Relaxed point defects in PMgAl3Te4 (P1)

Each is one defect in a periodic cell, named by the atoms that it adds and removes. Nearby atoms may have rearranged, and its site needn't be the most stable one. Unless it was free, the lattice is the bulk crystal's, which may come from another functional.

One Mg vacancy (Al21Mg6P7Te28, net moment 2 μB), relaxed in r2SCAN:
62
Lattice="9.8823 2.1024 5.0678 0.087 12.1017 -5.0266 8.7043 13.2476 15.2661" pbc="T T T"
Al 1.365 8.168 -1.998
Te 2.694 10.45 -1.868
Te 6.317 12.167 -1.045
P 9.866 14.193 0.022
Mg 4.874 13.772 0.737
Te 5.066 8.909 0.97
Te 6.299 16.155 1.058
Al 7.571 8.437 1.654
Al 8.801 15.509 1.684
Te 8.744 10.783 2.147
Te 3.618 5.635 2.846
Al 3.795 10.183 2.941
Al 2.477 3.253 2.971
Al 5.042 17.354 3.048
Te 5.17 12.444 3.176
Te 7.502 7.187 3.971
Te 8.772 14.25 3.992
Al 9.992 7.057 4.836
Al 11.273 14.163 4.808
P 11.054 9.137 5.143
P 12.349 16.275 5.069
Mg 6.067 8.765 5.79
Mg 7.371 15.836 5.825
Te 7.52 11.131 6.157
Te 8.822 18.199 6.166
Al 10.023 10.488 6.778
Al 11.316 17.573 6.765
Te 9.852 5.761 7.17
Te 11.19 12.855 7.163
Te 12.463 19.94 7.175
Al 6.234 12.334 8.114
Al 7.542 19.403 8.132
Te 6.344 7.482 8.262
Te 7.588 14.579 8.315
Te 8.924 21.638 8.34
Te 9.929 9.257 9.088
Te 11.279 16.305 9.063
Al 12.444 9.145 9.852
Al 13.77 16.18 9.879
P 13.529 11.242 10.134
P 14.829 18.287 10.177
Mg 8.535 10.837 10.912
Mg 9.881 17.886 10.914
Mg 11.12 24.991 10.93
Te 9.999 13.197 11.22
Te 11.328 20.246 11.268
Al 12.499 12.576 11.821
Al 13.812 19.59 11.899
Te 13.648 14.958 12.267
Te 14.947 21.983 12.285
Al 8.708 14.392 13.183
Te 10.109 16.613 13.398
Te 12.454 11.307 14.122
Te 13.694 18.745 14.39
Al 14.941 11.187 14.965
Al 16.197 18.297 15.014
Al 17.519 25.325 15.054
P 16 13.292 15.249
P 17.348 20.361 15.267
Te 12.495 15.262 16.3
Al 14.969 14.599 16.94
Te 16.102 16.978 17.371
